Relaxed structures from a DFT study of an N dangling bond (backed by two Si) near the interface of SiO2 on Si3N4

They can include metastable forms and reference structures, such as a clean host or a free molecule. Learned potentials proposed many of the starting structures, and made any amorphous part.

A reaction's end (H11N81O75Si97), relaxed in r2SCAN:
264
Lattice="11.3 0 0 0 11.3 0 0.0291 0.0511 25.4063" pbc="T T T"
O 6.299 10.154 0.121
Si 6.868 8.633 0.222
N 1.788 6.473 0.333
Si 3.208 9.739 0.294
O 10.501 10.594 0.315
O 8.995 5.905 0.359
N 10.715 7.87 0.413
Si 9.628 2.258 0.679
O 4.986 5.936 0.781
N 4.183 8.375 0.796
O 11.081 2.951 0.93
N 1.67 9.273 0.864
Si 1.15 2.019 1.052
Si 6.118 4.814 1.074
N 3.771 11.156 1.075
N 8.3 3.105 1.282
Si 3.472 3.835 1.317
Si 5.506 10.923 1.266
Si 10.008 6.622 1.397
N 6.263 1.051 1.603
O 2.554 2.541 1.667
N 5.083 3.525 1.717
N 9.259 0.873 1.822
N 6.629 7.975 1.808
Si 10.617 11.13 1.877
N 11.197 5.507 1.994
Si 1.519 6.135 1.955
Si 7.772 1.602 2.067
N 0.671 0.888 2.216
N 2.709 4.966 2.33
N 7.107 5.295 2.421
Si 5.031 8.423 2.354
Si 1.301 9.193 2.564
Si 5.514 2.167 2.711
Si 8.032 3.903 2.791
N 10.978 9.774 2.849
N 5.206 10.063 2.784
Si 7.397 6.941 2.937
N 9.153 7.122 2.885
H 10.266 9.055 2.935
Si 3.754 11.022 2.87
N 1.47 7.544 3.066
N 7.07 2.554 3.405
H 3.626 6.887 3.446
Si 10.972 4.617 3.451
N 2.382 10.186 3.498
N 4.305 1.27 3.622
N 0.874 3.43 3.74
N 9.48 3.847 3.737
N 4.405 7.49 3.664
Si 0.703 1.7 3.83
Si 2.379 4.25 3.848
H 9.713 1.852 4.091
N 10.461 1.285 4.459
Si 9.662 6.731 4.523
N 11.16 5.995 4.637
N 6.83 7.41 4.562
N 2.423 5.677 4.728
Si 1.343 6.923 4.722
N 1.958 1.141 4.903
N 3.427 3.525 4.991
Si 3.521 1.865 5.086
N 8.434 5.576 5.098
Si 5.247 7.21 5.133
Si 1.9 10.711 5.089
H 7.362 2.469 5.189
Si 8.998 4.039 5.449
N 0.338 10.401 5.672
Si 10.297 0.297 5.783
N 9.276 7.79 5.833
Si 7.785 6.87 5.907
N 7.977 2.76 5.962
Si 3.32 4.997 5.957
N 4.91 5.629 5.951
N 1.843 7.707 6.206
N 3.087 10.145 6.222
N 8.93 10.68 6.283
H 10.831 4.981 6.359
H 5.577 10.671 6.398
N 5.058 8.257 6.547
N 10.146 4.29 6.65
N 4.217 1.539 6.661
Si 3.35 8.517 6.805
Si 9.309 9.077 6.898
Si 4.304 11.115 6.952
N 10.753 0.846 7.315
N 2.279 5.173 7.361
N 7.023 6.578 7.389
Si 0.376 10.631 7.382
Si 5.728 5.402 7.463
Si 7.528 2.417 7.56
Si 1.832 6.804 7.747
N 7.706 9.153 7.752
Si 8.004 10.872 7.768
N 6.815 0.844 7.921
N 6.119 3.546 7.866
Si 6.326 8.136 7.867
N 10.772 9.282 7.955
N 1.652 0.205 8.149
Si 4.605 2.488 8.103
Si 10.263 3.788 8.241
N 0.59 3.16 8.257
N 3.146 7.722 8.338
Si 0.551 1.494 8.409
N 8.951 2.684 8.505
Si 1.96 4.072 8.627
N 4.229 10.84 8.682
N 4.857 5.526 8.817
N 3.222 3.033 8.885
H 6.174 3.794 8.868
N 0.577 6.943 8.948
Si 5.671 0.35 9.245
N 8.897 11.154 9.207
Si 0.242 8.597 9.312
Si 4.322 6.953 9.42
Si 2.604 10.952 9.444
N 5.617 8.145 9.468
Si 9.432 1.447 9.612
N 10.231 4.829 9.599
N 5.092 1.842 9.71
N 1.688 9.55 9.885
N 11.114 1.27 9.979
H 9.351 4.898 10.088
N 1.719 4.822 10.165
Si 0.255 5.727 10.212
N 6.477 10.64 10.307
Si 3.562 2.287 10.444
N 2.43 0.969 10.691
Si 8.061 11.171 10.693
Si 5.863 9.125 10.849
N 10.897 8.682 10.9
N 8.448 1.577 10.993
N 3.853 6.516 11.039
H 8.795 7.036 11.055
Si 2.959 5.034 11.339
Si 0.662 0.853 11.391
Si 1.167 9.209 11.483
N 3.673 3.47 11.719
N 11.17 6.243 11.844
Si 9.974 7.532 11.779
O 7.039 8.741 11.942
N 4.462 9.191 11.917
Si 3.758 7.649 12.315
N 0.939 10.672 12.297
N 8.707 10.754 12.25
N 2.027 8.017 12.42
Si 9.085 1.169 12.511
N 10.787 1.596 12.608
O 2.242 5.407 12.773
O 5.609 4.745 12.936
Si 1.159 6.6 12.94
Si 7.431 9.939 13.014
N 6.087 11.073 13.043
Si 4.533 3.544 13.261
N 9.622 8.158 13.334
Si 4.605 10.256 13.323
H 10.195 8.973 13.532
O 3.254 11.135 13.542
O 5.416 2.25 13.608
O 8.048 1.637 13.695
N 4.657 7.064 13.756
Si 1.694 10.744 13.822
Si 6.009 5.971 13.914
O 7.462 6.755 13.901
Si 6.511 1.15 13.975
Si 0.122 1.893 14.144
O 1.218 3.071 14.179
O 0.842 6.86 14.524
Si 8.418 7.944 14.531
O 0.902 0.561 14.646
O 3.613 3.752 14.629
O 1.509 9.42 14.698
N 7.57 9.444 14.661
N 4.845 9.557 14.908
O 10.274 2.219 15.214
Si 4.518 7.926 15.248
O 6.193 5.169 15.326
Si 2.257 3.289 15.419
O 6.393 0.533 15.488
Si 1.529 8.005 15.465
Si 6.285 10.191 15.644
O 3.052 7.626 15.843
O 9.121 7.77 15.974
O 2.434 1.868 16.243
O 5.638 7.412 16.335
O 1.523 4.353 16.457
Si 6.33 5.978 16.715
Si 10.247 2 16.81
O 10.496 5.777 16.823
O 0.812 8.22 16.89
O 8.751 1.551 17.149
Si 9.304 6.784 17.239
O 0.085 0.959 17.265
O 7.824 6.1 17.34
O 6.163 9.955 17.255
Si 1.693 0.891 17.365
Si 0.212 4.663 17.408
O 1.97 10.567 17.473
O 10.588 3.359 17.583
O 5.464 5.143 17.754
Si 1.216 9.248 18.093
O 4.681 2.792 18.36
Si 7.973 1.792 18.535
O 7.276 3.256 18.575
Si 5.835 10.771 18.622
O 6.834 0.706 18.711
O 2.259 1.569 18.73
Si 5.798 3.911 18.729
O 9.676 7.499 18.662
O 11.091 9.707 18.725
O 4.377 0.16 18.756
O 0.604 5.124 18.895
Si 3.826 1.644 19.123
O 2.091 8.4 19.194
Si 9.982 8.844 19.536
O 9.056 1.501 19.693
O 8.562 9.576 19.761
O 6.032 9.841 19.942
O 5.733 4.604 20.181
O 3.834 6.554 20.198
Si 0.74 4.978 20.497
Si 2.508 7.469 20.475
O 3.929 2.114 20.666
O 1.838 3.808 20.715
O 1.318 6.442 20.942
Si 7.377 9.842 20.851
O 10.61 8.744 21.043
Si 4.834 5.606 21.078
Si 8.974 0.993 21.227
O 10.653 4.549 21.282
Si 3.132 3.241 21.504
O 7.675 11.325 21.489
O 10.25 0.07 21.587
O 2.895 8.455 21.713
O 8.955 2.41 22.02
O 3.984 4.544 21.97
O 5.792 6.533 21.967
O 7.283 8.708 22.005
Si 10.845 9.964 22.118
O 1.125 10.267 22.347
Si 10.039 3.549 22.448
O 2.656 2.451 22.807
Si 6.811 7.4 22.864
Si 2.191 9.209 22.948
O 11.277 2.67 22.982
O 8.091 6.482 23.268
O 10.135 9.474 23.482
Si 1.397 2.927 23.669
O 9.329 4.322 23.691
O 1.438 4.611 23.737
O 1.274 8.149 23.776
O 3.666 6.547 23.989
O 3.218 9.836 24.049
Si 8.327 5.36 24.428
N 6.105 7.79 24.377
Si 2.529 5.503 24.564
H 9.532 1.818 24.716
O 1.492 1.869 24.898
O 6.911 4.769 25.01
Si 4.694 7.174 25.116
Si 9.959 9.275 25.07
O 3.348 4.24 25.174
O 8.439 8.892 25.327
Si 1.071 7.994 25.368

A reaction's end (H11N81O75Si97), relaxed in r2SCAN:
264
Lattice="11.3 0 0 0 11.3 0 0.0291 0.0511 25.4063" pbc="T T T"
O 6.3 10.149 0.133
Si 6.869 8.628 0.237
N 1.793 6.473 0.335
Si 3.211 9.735 0.302
O 10.504 10.591 0.313
O 8.998 5.901 0.364
N 10.717 7.867 0.419
Si 9.628 2.256 0.679
O 4.99 5.931 0.786
N 4.184 8.37 0.808
O 11.082 2.949 0.928
N 1.671 9.271 0.868
Si 1.152 2.017 1.049
Si 6.122 4.807 1.078
N 3.773 11.152 1.083
N 8.301 3.103 1.284
Si 3.477 3.833 1.318
Si 5.507 10.919 1.277
Si 10.009 6.619 1.404
N 6.265 1.047 1.612
O 2.556 2.54 1.664
N 5.086 3.519 1.72
N 9.26 0.87 1.818
N 6.628 7.97 1.824
Si 10.618 11.128 1.876
N 11.204 5.509 1.994
Si 1.526 6.134 1.957
Si 7.774 1.601 2.07
N 0.675 0.884 2.21
N 2.716 4.965 2.332
N 7.109 5.289 2.426
Si 5.029 8.42 2.369
Si 1.302 9.193 2.567
Si 5.517 2.164 2.722
Si 8.036 3.899 2.796
N 10.979 9.771 2.847
N 5.205 10.06 2.796
Si 7.395 6.931 2.948
N 9.151 7.112 2.895
H 10.266 9.054 2.941
Si 3.755 11.023 2.88
N 1.476 7.543 3.07
N 7.075 2.553 3.409
Si 10.981 4.615 3.448
H 3.623 6.889 3.466
N 2.382 10.183 3.505
N 4.304 1.27 3.629
N 0.88 3.426 3.737
N 9.492 3.846 3.731
N 4.404 7.488 3.684
Si 0.707 1.695 3.825
Si 2.385 4.243 3.847
H 9.72 1.856 4.084
N 10.463 1.278 4.444
Si 9.659 6.719 4.533
N 11.162 5.995 4.637
N 6.827 7.381 4.58
N 2.418 5.669 4.732
Si 1.343 6.919 4.721
N 1.956 1.139 4.902
N 3.435 3.523 4.991
Si 3.523 1.86 5.105
N 8.44 5.55 5.114
Si 1.892 10.711 5.093
H 7.413 2.455 5.204
Si 5.243 7.208 5.156
Si 9.032 4.014 5.452
N 0.326 10.401 5.667
Si 10.281 0.303 5.776
N 9.269 7.775 5.849
Si 7.787 6.841 5.923
N 8.067 2.702 5.959
Si 3.309 4.985 5.961
N 4.87 5.663 6.021
N 1.849 7.698 6.211
N 3.074 10.138 6.232
N 8.918 10.676 6.274
H 10.86 4.986 6.365
H 5.556 10.673 6.406
N 10.179 4.29 6.649
N 5.065 8.272 6.556
N 4.176 1.53 6.683
Si 3.353 8.519 6.796
Si 9.295 9.079 6.897
Si 4.285 11.125 6.963
N 10.739 0.848 7.307
N 2.279 5.165 7.373
Si 5.795 5.266 7.434
N 7.007 6.549 7.402
Si 0.361 10.634 7.374
Si 7.471 2.482 7.55
N 6.065 3.538 7.649
Si 1.824 6.789 7.741
N 7.697 9.157 7.752
Si 7.984 10.893 7.752
N 6.799 0.864 7.918
Si 6.33 8.131 7.857
N 10.761 9.284 7.952
N 1.634 0.201 8.148
Si 4.676 2.545 8.088
Si 10.255 3.788 8.243
N 0.589 3.151 8.273
N 3.164 7.684 8.325
Si 0.533 1.487 8.41
N 8.928 2.709 8.508
Si 1.958 4.058 8.634
N 4.221 10.836 8.693
N 3.268 3.084 8.885
N 4.904 5.538 8.852
N 0.581 6.947 8.946
Si 5.666 0.366 9.237
N 8.881 11.167 9.193
Si 0.238 8.603 9.305
Si 4.295 7.011 9.444
Si 2.6 10.96 9.437
N 5.616 8.143 9.469
Si 9.405 1.466 9.599
N 10.221 4.848 9.591
H 5.274 4.978 9.613
N 5.102 1.855 9.712
N 1.696 9.542 9.874
N 11.09 1.267 9.975
H 9.36 4.845 10.119
N 1.705 4.823 10.169
Si 0.243 5.734 10.208
N 6.47 10.644 10.301
Si 3.572 2.292 10.422
N 2.419 0.986 10.674
Si 8.055 11.176 10.683
Si 5.863 9.138 10.847
N 10.899 8.686 10.895
N 8.436 1.579 10.993
N 3.858 6.494 11.038
H 8.791 7.046 11.049
Si 0.652 0.861 11.379
Si 2.923 5.019 11.357
Si 1.171 9.211 11.472
N 3.674 3.476 11.716
N 11.161 6.249 11.843
Si 9.97 7.541 11.773
O 7.036 8.74 11.937
N 4.46 9.183 11.914
N 8.706 10.752 12.24
Si 3.76 7.642 12.32
N 0.946 10.676 12.284
N 2.03 8.011 12.407
Si 9.082 1.167 12.503
N 10.783 1.598 12.603
O 2.227 5.41 12.787
O 5.617 4.746 12.928
Si 1.146 6.609 12.941
Si 7.433 9.94 13.008
N 6.086 11.07 13.039
Si 4.538 3.544 13.256
N 9.62 8.166 13.329
Si 4.605 10.254 13.319
H 10.186 8.988 13.521
O 3.258 11.14 13.533
O 5.419 2.251 13.602
O 8.05 1.63 13.695
N 4.658 7.057 13.754
Si 1.696 10.75 13.811
Si 6.015 5.969 13.913
O 7.466 6.757 13.9
Si 6.511 1.147 13.97
Si 0.121 1.895 14.138
O 1.221 3.071 14.171
O 0.831 6.874 14.523
Si 8.42 7.949 14.529
O 0.903 0.562 14.638
O 3.616 3.755 14.622
O 1.52 9.423 14.686
N 7.569 9.446 14.657
N 4.843 9.552 14.903
O 10.278 2.223 15.211
Si 4.517 7.922 15.247
O 6.198 5.164 15.323
Si 2.259 3.29 15.413
O 6.388 0.532 15.484
Si 1.529 8.015 15.463
Si 6.283 10.191 15.641
O 3.05 7.621 15.837
O 9.125 7.775 15.971
O 2.438 1.87 16.236
O 5.639 7.408 16.33
O 1.526 4.355 16.449
Si 6.335 5.976 16.713
Si 10.25 2.005 16.806
O 10.503 5.784 16.82
O 0.814 8.232 16.887
O 8.755 1.556 17.148
Si 9.31 6.789 17.237
O 0.09 0.965 17.262
O 7.83 6.102 17.334
O 6.159 9.954 17.251
Si 1.697 0.896 17.363
Si 0.217 4.667 17.405
O 1.973 10.572 17.473
O 10.59 3.365 17.578
O 5.472 5.141 17.753
Si 1.218 9.255 18.096
O 4.688 2.794 18.361
Si 7.978 1.791 18.536
O 7.283 3.256 18.583
Si 5.837 10.771 18.621
O 6.84 0.704 18.703
O 2.265 1.575 18.726
Si 5.805 3.912 18.733
O 9.68 7.504 18.659
O 11.093 9.712 18.728
O 4.381 0.163 18.756
O 0.61 5.126 18.891
Si 3.831 1.647 19.123
O 2.094 8.404 19.193
Si 9.985 8.846 19.539
O 9.061 1.494 19.692
O 8.564 9.574 19.767
O 6.035 9.841 19.94
O 5.737 4.612 20.182
O 3.837 6.561 20.201
Si 0.743 4.98 20.495
Si 2.509 7.473 20.476
O 3.933 2.117 20.665
O 1.842 3.812 20.712
O 1.32 6.445 20.939
Si 7.377 9.843 20.855
O 10.616 8.745 21.045
Si 4.837 5.611 21.081
Si 8.976 0.993 21.229
O 10.655 4.551 21.278
Si 3.134 3.244 21.503
O 7.673 11.328 21.488
O 10.248 0.067 21.595
O 2.892 8.46 21.716
O 8.958 2.413 22.016
O 3.986 4.547 21.969
O 5.794 6.536 21.973
O 7.279 8.712 22.012
Si 10.845 9.962 22.126
Si 10.041 3.553 22.446
O 1.123 10.268 22.359
O 2.658 2.454 22.805
Si 6.812 7.403 22.873
O 11.28 2.674 22.979
Si 2.192 9.208 22.956
O 8.093 6.486 23.274
O 10.129 9.465 23.485
Si 1.4 2.929 23.668
O 9.331 4.326 23.688
O 1.443 4.613 23.737
O 1.274 8.147 23.78
O 3.671 6.548 23.994
O 3.222 9.83 24.056
Si 8.329 5.361 24.432
N 6.108 7.788 24.388
Si 2.533 5.503 24.566
H 9.532 1.82 24.715
O 1.495 1.87 24.895
O 6.914 4.768 25.012
Si 4.697 7.171 25.125
Si 9.959 9.271 25.076
O 3.352 4.239 25.175
O 8.44 8.888 25.342
Si 1.072 7.992 25.372

A reaction's end (H11N81O75Si97), relaxed in r2SCAN:
264
Lattice="11.3 0 0 0 11.3 0 0.0291 0.0511 25.4063" pbc="T T T"
O 6.296 10.152 0.134
Si 6.865 8.632 0.241
N 1.787 6.475 0.33
Si 3.209 9.737 0.303
O 10.498 10.596 0.311
O 8.994 5.906 0.362
N 10.711 7.87 0.417
Si 9.622 2.261 0.677
O 4.986 5.932 0.785
N 4.181 8.373 0.81
O 11.078 2.952 0.921
N 1.666 9.274 0.862
Si 1.147 2.019 1.047
Si 6.119 4.81 1.079
N 3.769 11.155 1.081
N 8.296 3.109 1.281
Si 3.472 3.834 1.317
Si 5.502 10.922 1.278
Si 10.003 6.623 1.406
N 6.258 1.051 1.61
O 2.552 2.54 1.659
N 5.082 3.522 1.719
N 9.253 0.875 1.814
N 6.625 7.975 1.827
Si 10.612 11.133 1.875
N 11.199 5.511 1.989
Si 1.521 6.135 1.953
Si 7.767 1.607 2.068
N 0.669 0.888 2.208
N 2.709 4.966 2.329
N 7.105 5.293 2.425
Si 5.025 8.423 2.375
Si 1.296 9.196 2.563
Si 5.511 2.168 2.723
Si 8.032 3.904 2.796
N 10.973 9.775 2.843
N 5.199 10.065 2.796
N 9.147 7.114 2.897
H 10.261 9.058 2.943
Si 3.749 11.028 2.88
Si 7.389 6.936 2.956
N 1.469 7.547 3.061
N 7.071 2.557 3.406
Si 10.976 4.619 3.444
H 3.629 6.884 3.463
N 2.374 10.188 3.5
N 4.299 1.274 3.63
N 0.875 3.43 3.733
N 9.489 3.846 3.725
N 4.402 7.491 3.687
Si 0.704 1.7 3.824
Si 2.38 4.249 3.849
H 9.718 1.866 4.081
N 10.458 1.282 4.438
Si 9.652 6.718 4.537
N 11.159 5.996 4.632
N 6.825 7.382 4.586
N 2.42 5.678 4.726
Si 1.339 6.921 4.711
N 1.951 1.145 4.899
N 3.426 3.527 4.991
Si 3.519 1.866 5.11
N 8.439 5.545 5.114
Si 1.885 10.719 5.088
H 7.419 2.447 5.203
Si 5.239 7.189 5.161
Si 9.03 4.008 5.449
N 0.318 10.41 5.663
Si 10.272 0.312 5.773
Si 7.778 6.827 5.932
N 9.263 7.77 5.852
N 8.08 2.685 5.954
Si 3.328 5 5.953
N 4.893 5.648 5.994
N 1.833 7.71 6.199
N 3.068 10.148 6.225
N 8.913 10.68 6.271
H 10.873 4.968 6.356
H 5.549 10.673 6.397
N 10.186 4.278 6.641
N 5.045 8.26 6.566
N 4.169 1.537 6.689
Si 3.337 8.53 6.791
Si 9.282 9.079 6.889
Si 4.282 11.134 6.955
N 10.735 0.859 7.306
N 2.261 5.179 7.355
N 7.01 6.55 7.413
Si 0.354 10.642 7.368
Si 7.46 2.487 7.541
Si 5.753 5.281 7.505
N 6.065 3.53 7.62
Si 1.801 6.801 7.723
Si 7.977 10.893 7.746
N 7.688 9.161 7.75
N 6.795 0.86 7.915
Si 6.327 8.119 7.853
N 10.751 9.294 7.948
N 1.631 0.207 8.14
Si 4.683 2.575 8.094
Si 10.247 3.787 8.237
N 0.586 3.162 8.291
N 3.101 7.737 8.341
Si 0.534 1.495 8.405
N 8.924 2.708 8.506
Si 1.967 4.07 8.613
N 4.218 10.835 8.688
N 4.847 5.526 8.844
N 3.246 3.064 8.885
N 0.554 6.951 8.935
Si 5.663 0.369 9.225
N 8.877 11.166 9.19
Si 4.312 6.981 9.31
Si 0.223 8.608 9.293
Si 2.599 10.959 9.42
N 5.597 8.15 9.469
Si 9.406 1.464 9.591
N 10.209 4.844 9.591
N 5.102 1.854 9.711
N 1.677 9.554 9.863
N 11.093 1.262 9.974
H 9.338 4.856 10.101
N 1.709 4.86 10.155
Si 0.222 5.744 10.192
N 6.461 10.654 10.307
Si 3.574 2.271 10.406
N 2.422 0.97 10.675
Si 8.051 11.178 10.676
Si 5.852 9.148 10.835
N 10.897 8.681 10.896
N 8.446 1.575 10.996
H 8.781 7.054 11.048
N 3.991 6.433 11.1
H 4.918 5.994 11.184
Si 0.663 0.843 11.368
Si 2.878 4.931 11.367
Si 1.173 9.205 11.453
N 3.664 3.439 11.732
N 11.146 6.241 11.84
Si 9.962 7.541 11.772
O 7.014 8.737 11.94
N 4.456 9.195 11.933
N 8.704 10.739 12.232
N 2.052 7.949 12.328
N 0.969 10.657 12.29
Si 3.775 7.674 12.373
Si 9.096 1.152 12.497
N 10.798 1.568 12.606
O 2.211 5.377 12.782
O 5.587 4.776 12.927
Si 1.139 6.588 12.921
Si 7.429 9.938 13.003
N 6.093 11.08 13.049
Si 4.539 3.534 13.266
N 9.62 8.163 13.333
Si 4.613 10.277 13.334
H 10.167 9.002 13.504
O 3.277 11.18 13.543
O 5.462 2.277 13.615
O 8.076 1.617 13.701
N 4.662 7.068 13.782
Si 1.723 10.75 13.808
Si 6.018 5.97 13.943
O 7.463 6.755 13.916
Si 6.536 1.152 13.978
Si 0.128 1.863 14.142
O 1.237 3.032 14.167
O 0.862 6.879 14.504
Si 8.422 7.954 14.536
O 3.618 3.746 14.627
O 1.62 9.389 14.641
O 0.897 0.523 14.657
N 7.569 9.448 14.656
N 4.845 9.564 14.918
O 10.289 2.209 15.212
O 6.195 5.152 15.338
Si 4.53 7.936 15.28
Si 2.261 3.272 15.415
O 6.402 0.54 15.493
Si 1.558 8.007 15.461
Si 6.294 10.2 15.648
O 3.069 7.604 15.873
O 9.123 7.78 15.979
O 2.444 1.857 16.24
O 5.665 7.408 16.338
O 1.522 4.343 16.44
Si 6.349 5.97 16.728
Si 10.25 2.004 16.809
O 10.521 5.795 16.812
O 0.811 8.254 16.86
O 8.754 1.556 17.148
Si 9.322 6.789 17.24
O 0.093 0.972 17.276
O 7.848 6.087 17.333
O 6.168 9.958 17.256
Si 1.7 0.894 17.373
Si 0.219 4.665 17.401
O 1.975 10.572 17.475
O 10.577 3.373 17.569
O 5.478 5.147 17.767
Si 1.216 9.254 18.091
O 4.691 2.797 18.363
Si 7.981 1.793 18.54
O 7.285 3.258 18.587
Si 5.841 10.774 18.627
O 6.84 0.709 18.706
O 2.269 1.577 18.732
Si 5.807 3.912 18.745
O 9.688 7.5 18.663
O 11.091 9.708 18.721
O 4.383 0.165 18.756
O 0.614 5.118 18.887
Si 3.836 1.649 19.129
O 2.089 8.392 19.179
Si 9.988 8.845 19.544
O 9.067 1.495 19.691
O 8.564 9.569 19.767
O 6.038 9.843 19.943
O 5.738 4.611 20.193
O 3.835 6.558 20.2
Si 0.743 4.976 20.493
Si 2.506 7.471 20.473
O 3.939 2.121 20.669
O 1.846 3.811 20.709
O 1.315 6.444 20.932
Si 7.38 9.842 20.859
O 10.622 8.749 21.045
Si 4.835 5.614 21.087
Si 8.979 0.995 21.23
O 10.654 4.549 21.272
Si 3.135 3.246 21.508
O 7.677 11.33 21.485
O 10.252 0.069 21.591
O 2.885 8.463 21.707
O 8.956 2.416 22.013
O 3.984 4.549 21.974
O 5.79 6.545 21.972
O 7.281 8.714 22.015
Si 10.848 9.965 22.13
Si 10.039 3.556 22.447
O 1.125 10.273 22.36
O 2.655 2.452 22.804
Si 6.809 7.407 22.879
O 11.279 2.676 22.975
Si 2.191 9.209 22.956
O 8.089 6.487 23.272
O 10.127 9.469 23.484
Si 1.398 2.931 23.67
O 9.328 4.33 23.685
O 1.443 4.614 23.73
O 1.269 8.148 23.775
O 3.668 6.551 23.992
O 3.223 9.827 24.054
Si 8.325 5.363 24.433
N 6.104 7.792 24.39
Si 2.531 5.505 24.565
H 9.525 1.826 24.712
O 1.49 1.869 24.892
O 6.909 4.771 25.01
Si 4.692 7.174 25.128
Si 9.954 9.274 25.077
O 3.347 4.24 25.173
O 8.435 8.89 25.335
Si 1.067 7.994 25.37
